Relaxed surfaces of V3Te2 (I4/mmm)

Miller indices refer to the conventional cell with roughly a = 3.3 Å, c = 18.3 Å. A slab's termination, or an adsorbate's site, needn't be the most stable one. Unless it was free, the lattice is the bulk crystal's, which may come from another functional.

A (001) slab (8 Te and 12 V atoms, net moment 2.7 μB), relaxed in r2SCAN+rVV10:
20
Lattice="4.7067 0 0 0 4.7098 0 0 0 29.0929" pbc="T T F"
Te 0 0 7.28
Te 2.353 2.355 7.281
V 2.353 0 8.762
V 0 2.355 8.772
V 0 0 10.072
V 2.353 2.355 10.074
V 2.353 0 11.375
V 0 2.355 11.389
Te 0 0 12.865
Te 2.353 2.355 12.866
Te 2.353 0 16.228
Te 0 2.355 16.227
V 0 0 17.718
V 2.353 2.355 17.704
V 2.353 0 19.02
V 0 2.355 19.019
V 0 0 20.331
V 2.353 2.355 20.321
Te 2.353 0 21.813
Te 0 2.355 21.812
